Relaxed surfaces of FeCoSi2 (P21)

Miller indices refer to the conventional cell with roughly a = 4.4 Å, b = 4.4 Å, c = 4.4 Å, beta = 90.1°. A slab's termination, or an adsorbate's site, needn't be the most stable one. Unless it was free, the lattice is the bulk crystal's, which may come from another functional.

A (100) slab with Cl added as an adsorbate (ClCo8Fe8Si16, net moment 5.3 μB), relaxed in RPBE with the first 16 atoms held:
33
Lattice="4.4759 4.4803 0 -4.4759 4.4803 0 0 0 21.8689" pbc="T T F"
Co 1.565 2.744 6.021
Si -3.75 4.991 5.993
Si 0.726 4.991 5.993
Co 1.565 7.224 6.021
Si -0.689 2.666 6.586
Si -0.689 7.146 6.586
Fe -1.546 4.968 6.836
Fe 2.93 4.968 6.836
Si 1.525 1.793 8.143
Fe -3.881 3.977 8.124
Fe 0.595 3.977 8.124
Si 1.525 6.273 8.143
Si -1.56 4.056 8.962
Si 2.916 4.056 8.962
Co -0.618 1.733 9.068
Co -0.618 6.214 9.068
Co 1.621 2.688 10.298
Co 1.607 7.162 10.306
Si -3.774 4.844 10.369
Si 0.683 4.851 10.406
Si -0.707 2.672 11.205
Fe -1.63 4.921 11.25
Fe 2.841 4.95 11.291
Si -0.732 7.081 11.26
Fe -3.861 3.967 12.5
Fe 0.708 3.939 12.557
Si 1.523 1.751 12.718
Si 1.486 6.263 12.78
Co -0.706 1.646 13.326
Si -1.533 3.893 13.385
Si 2.924 3.878 13.533
Co -0.732 6.108 13.461
Cl -1.161 7.205 15.489
